Relaxed crystal structures

LuVO3 (Pnma), relaxed in r2SCAN+rVV10:
{"group": "Pbnm", "cell": {"a": 5.161, "b": 5.616, "c": 7.444}, "sites": [["Lu", "4c", 0.978, 0.0745, 0.25], ["V", "4b", 0.5, 0, 0], ["O", "4c", 0.1246, 0.4498, 0.25], ["O", "8d", 0.6899, 0.3126, 0.0608]]}

ScVO3 (Pnma), relaxed in r2SCAN+rVV10:
{"group": "Pbnm", "cell": {"a": 5.02, "b": 5.333, "c": 7.594}, "sites": [["Sc", "4c", 0.9789, 0.0691, 0.25], ["V", "4b", 0.5, 0, 0], ["O", "4c", 0.1439, 0.432, 0.25], ["O", "8d", 0.6858, 0.3063, 0.0728]]}

Mg3Mn2V2O8 (C2/m), relaxed in r2SCAN+rVV10:
{"group": "C2/m", "cell": {"a": 10.317, "b": 6.004, "c": 6.039, "beta": 126.66}, "sites": [["V", "4e", 0.25, 0.25, 0], ["Mn", "4f", 0.25, 0.25, 0.5], ["Mg", "2b", 0, 0.5, 0], ["Mg", "2c", 0, 0, 0.5], ["Mg", "2d", 0, 0.5, 0.5], ["O", "8j", 0.0092, 0.2615, 0.7471], ["O", "4i", 0.2556, 0, 0.233], ["O", "4i", 0.2501, 0, 0.7567]]}
